Relaxed structures: I-42d CuAlS2(110) on F-43m InSb(110)

3 cells of CuAlS2(110) on 4 of InSb(110), with [1-11] along [001]; the film is strained by +2.0% and +1.0% in the plane and −1.3% along its normal. The learned potential PET-MAD placed the film on the substrate, for up to three pairs of terminations. DFT then relaxed up to 6 Å on each side of the interface, with the rest of the substrate held and the rest of the film rigid, and the same atoms of each slab alone.

The interface (30 Al, 30 Cu, 40 In, 60 S and 40 Sb atoms), relaxed in r2SCAN+rVV10:
200
Lattice="0 6.5275 0 -18.4626 0 0 0 0 53.76" pbc="T T F"
Sb -13.847 5.098 6.736
Sb -9.231 5.098 6.736
Sb -4.616 5.098 6.736
Sb 0 5.098 6.736
In -16.158 3.734 7.553
In -11.542 3.734 7.553
In -6.927 3.734 7.553
In -2.311 3.734 7.553
In -18.456 6.472 9.237
In -13.841 6.472 9.237
In -9.225 6.472 9.237
In -4.609 6.472 9.237
Sb -16.149 1.583 9.331
Sb -11.533 1.583 9.331
Sb -6.917 1.583 9.331
Sb -2.302 1.583 9.331
In -16.155 3.264 11.606
In -11.539 3.264 11.606
In -6.923 3.264 11.606
In -2.308 3.264 11.606
Sb -13.847 4.896 11.606
Sb -9.231 4.896 11.606
Sb -4.616 4.896 11.606
Sb 0 4.896 11.606
In -13.847 0 13.913
In -9.231 0 13.913
In -4.616 0 13.913
In 0 0 13.913
Sb -16.155 1.632 13.913
Sb -11.539 1.632 13.913
Sb -6.923 1.632 13.913
Sb -2.308 1.632 13.913
In -16.155 3.264 16.221
In -11.539 3.264 16.221
In -6.923 3.264 16.221
In -2.308 3.264 16.221
Sb -13.847 4.896 16.221
Sb -9.231 4.896 16.221
Sb -4.616 4.896 16.221
Sb 0 4.896 16.221
In -13.847 0 18.529
In -9.231 0 18.529
In -4.616 0 18.529
In 0 0 18.529
Sb -16.155 1.632 18.529
Sb -11.539 1.632 18.529
Sb -6.923 1.632 18.529
Sb -2.308 1.632 18.529
In -16.155 3.264 20.837
In -11.539 3.264 20.837
In -6.923 3.264 20.837
In -2.308 3.264 20.837
Sb -13.847 4.896 20.837
Sb -9.231 4.896 20.837
Sb -4.616 4.896 20.837
Sb 0 4.896 20.837
In -13.847 0 23.145
In -9.231 0 23.145
In -4.616 0 23.145
In 0 0 23.145
Sb -16.155 1.632 23.145
Sb -11.539 1.632 23.145
Sb -6.923 1.632 23.145
Sb -2.308 1.632 23.145
Sb -0.068 4.685 25.264
In -11.618 3.295 25.417
Sb -9.28 4.833 25.374
Sb -4.598 4.874 25.444
In -2.385 3.167 25.465
In -16.099 3.259 25.543
In -6.945 3.26 25.474
Sb -13.828 4.999 25.616
In -0.49 0.125 27.122
In -9.234 0.315 27.27
In -4.443 0.46 27.315
Sb -16.425 1.22 27.492
In -13.726 0.433 27.828
Sb -6.901 1.679 27.791
Sb -11.369 2.01 27.913
Sb -2.229 2.053 28.041
S -2.115 5.538 29.897
S -8.336 3.821 29.971
Al -16.551 1.648 30.125
S -17.467 3.699 30.109
S -11.332 5.617 30.11
Cu -1.306 3.446 30.179
Al -10.491 3.49 30.155
S -14.326 1.513 30.267
S -5.062 1.232 30.431
Cu -7.408 1.802 30.389
Cu -13.485 6.035 30.561
Al -3.912 5.964 31.041
Cu -1.428 0.145 31.771
S -17.516 0.359 31.817
Al -10.546 0.223 31.935
Al -16.755 4.742 31.945
S -8.261 0.329 31.953
S -11.256 2.385 31.988
S -5.263 4.504 32.029
S -14.452 4.624 32.046
Cu -7.641 4.62 31.953
Al -4.345 2.45 32.137
S -2.082 2.39 32.063
Cu -13.54 2.485 32.137
Cu -16.757 1.373 33.762
Al -7.492 1.365 33.825
Al -1.258 3.52 33.848
S -17.466 3.597 33.798
Cu -10.534 3.551 33.836
S -11.335 5.722 33.81
Cu -4.364 5.703 33.786
S -2.037 5.667 33.846
S -14.418 1.324 33.909
S -5.205 1.333 33.911
S -8.22 3.52 33.875
Al -13.613 5.725 33.853
S -17.493 0.291 35.71
Cu -10.533 0.295 35.689
S -8.218 0.251 35.664
Al -1.304 0.284 35.687
S -2.063 2.427 35.664
Al -13.612 2.46 35.687
S -11.339 2.467 35.71
Cu -4.379 2.471 35.689
Cu -16.688 4.647 35.689
S -14.372 4.603 35.664
Al -7.458 4.636 35.687
S -5.184 4.642 35.71
Al -16.689 1.372 37.531
S -14.415 1.377 37.507
Cu -7.455 1.381 37.523
Al -10.535 3.548 37.531
S -8.261 3.553 37.507
Cu -1.301 3.556 37.523
Cu -13.61 5.732 37.523
Al -4.381 5.724 37.531
S -2.107 5.729 37.507
S -5.139 1.339 37.553
S -17.447 3.515 37.553
S -11.293 5.691 37.553
S -17.449 0.251 39.347
S -11.295 2.427 39.347
S -5.141 4.603 39.347
Al -10.535 0.284 39.37
S -8.261 0.291 39.392
Cu -1.302 0.295 39.371
Cu -13.61 2.471 39.371
Al -4.381 2.46 39.37
S -2.107 2.467 39.392
Al -16.689 4.636 39.37
S -14.416 4.642 39.392
Cu -7.456 4.647 39.371
S -14.37 1.339 41.235
Cu -16.687 1.381 41.206
Al -7.458 1.372 41.213
S -5.184 1.377 41.19
S -8.216 3.515 41.235
Al -1.304 3.548 41.213
S -17.492 3.553 41.19
Cu -10.532 3.556 41.206
Al -13.612 5.724 41.213
S -11.338 5.729 41.19
Cu -4.378 5.732 41.206
S -2.062 5.691 41.235
S -8.232 0.223 43.02
S -2.078 2.398 43.02
S -14.386 4.574 43.02
S -17.486 0.29 43.051
Cu -10.544 0.297 43.13
Al -1.299 0.253 43.064
Al -13.607 2.429 43.064
S -11.332 2.466 43.051
Cu -4.389 2.473 43.13
Cu -16.698 4.649 43.13
Al -7.453 4.604 43.064
S -5.178 4.642 43.051
S -14.436 1.3 44.843
S -8.282 3.476 44.843
S -2.127 5.651 44.843
S -5.264 1.328 44.931
Al -16.714 1.406 44.898
S -17.572 3.504 44.931
Al -10.56 3.582 44.898
S -11.418 5.679 44.931
Al -4.406 5.758 44.898
Cu -7.717 1.184 45.06
Cu -1.563 3.36 45.06
Cu -13.871 5.536 45.06
Al -10.163 0.576 46.117
Al -4.009 2.751 46.117
Al -16.317 4.927 46.117
Cu -1.141 0.626 46.178
Cu -13.45 2.801 46.178
Cu -7.295 4.977 46.178
S -17.411 0.259 46.684
S -11.257 2.435 46.684
S -5.103 4.611 46.684
S -8.251 0.242 47.047
S -2.097 2.418 47.047
S -14.406 4.594 47.047

The strained slab of I-42d CuAlS2(110) alone (30 Al, 30 Cu and 60 S atoms), relaxed in r2SCAN+rVV10:
120
Lattice="0 6.5275 0 -18.4626 0 0 0 0 30.24" pbc="T T F"
S -14.407 1.361 6.511
S -8.253 3.537 6.511
S -2.098 5.712 6.511
S -5.117 1.372 6.858
S -17.425 3.548 6.858
S -11.271 5.724 6.857
Al -16.338 1.677 7.42
Cu -7.318 1.721 7.351
Al -10.184 3.853 7.42
Cu -1.164 3.897 7.351
Al -4.03 6.029 7.42
Cu -13.473 6.074 7.352
Cu -1.553 0.135 8.494
Cu -13.86 2.311 8.494
Cu -7.708 4.487 8.494
S -17.581 0.256 8.629
S -11.427 2.432 8.629
S -5.274 4.608 8.629
S -8.297 0.24 8.721
Al -10.576 0.33 8.657
S -2.143 2.416 8.721
Al -4.422 2.505 8.657
S -14.451 4.592 8.721
Al -16.73 4.681 8.657
Cu -16.728 1.392 10.448
Cu -10.573 3.568 10.448
Cu -4.419 5.744 10.448
S -14.398 1.334 10.542
Al -7.47 1.364 10.509
S -5.195 1.402 10.506
S -8.244 3.51 10.542
Al -1.316 3.539 10.509
S -17.504 3.577 10.506
Al -13.624 5.715 10.509
S -2.089 5.686 10.542
S -11.35 5.753 10.506
S -8.234 0.267 12.334
S -2.08 2.443 12.334
S -14.388 4.619 12.334
S -17.509 0.307 12.379
Cu -10.55 0.311 12.358
Al -1.32 0.3 12.357
Al -13.629 2.476 12.357
S -11.355 2.483 12.379
Cu -4.396 2.487 12.358
Cu -16.704 4.663 12.358
Al -7.474 4.652 12.357
S -5.201 4.659 12.379
Al -16.706 1.388 14.2
S -14.432 1.393 14.177
Cu -7.472 1.397 14.193
S -5.155 1.355 14.223
S -17.464 3.531 14.223
Al -10.552 3.564 14.2
S -8.277 3.569 14.177
Cu -1.318 3.572 14.193
Cu -13.626 5.748 14.193
S -11.31 5.707 14.223
Al -4.397 5.74 14.2
S -2.123 5.745 14.177
S -17.465 0.267 16.016
Al -10.552 0.3 16.039
Cu -1.318 0.311 16.041
S -11.311 2.443 16.016
Cu -13.627 2.487 16.041
Al -4.397 2.476 16.039
S -5.157 4.619 16.016
Al -16.706 4.652 16.039
Cu -7.473 4.663 16.041
S -8.278 0.307 16.062
S -2.124 2.483 16.062
S -14.432 4.659 16.062
Cu -16.703 1.397 17.875
S -14.387 1.355 17.905
Al -7.474 1.388 17.883
S -5.2 1.393 17.859
S -8.232 3.531 17.905
S -17.509 3.569 17.859
Cu -10.549 3.572 17.875
Al -1.32 3.564 17.883
Al -13.629 5.74 17.883
S -11.354 5.745 17.859
Cu -4.395 5.748 17.875
S -2.078 5.707 17.905
S -8.248 0.239 19.69
S -17.503 0.306 19.72
Al -1.315 0.269 19.734
Al -13.623 2.445 19.734
S -2.094 2.415 19.69
S -11.349 2.482 19.72
S -14.402 4.59 19.69
Al -7.469 4.621 19.734
S -5.194 4.658 19.72
Cu -10.56 0.313 19.8
Cu -4.406 2.489 19.8
Cu -16.714 4.665 19.8
S -14.452 1.316 21.512
S -8.298 3.492 21.512
S -2.144 5.668 21.512
S -5.28 1.344 21.601
Al -16.731 1.422 21.567
S -17.588 3.52 21.601
Al -10.576 3.598 21.567
S -11.434 5.696 21.601
Al -4.422 5.774 21.567
Cu -7.733 1.2 21.729
Cu -1.579 3.376 21.729
Cu -13.888 5.552 21.729
Al -10.18 0.592 22.787
Cu -1.158 0.642 22.847
Cu -13.466 2.818 22.847
Al -4.025 2.768 22.787
Al -16.334 4.943 22.787
Cu -7.312 4.994 22.847
S -17.427 0.275 23.354
S -11.273 2.451 23.354
S -5.119 4.627 23.354
S -8.268 0.258 23.717
S -2.114 2.434 23.717
S -14.422 4.61 23.717
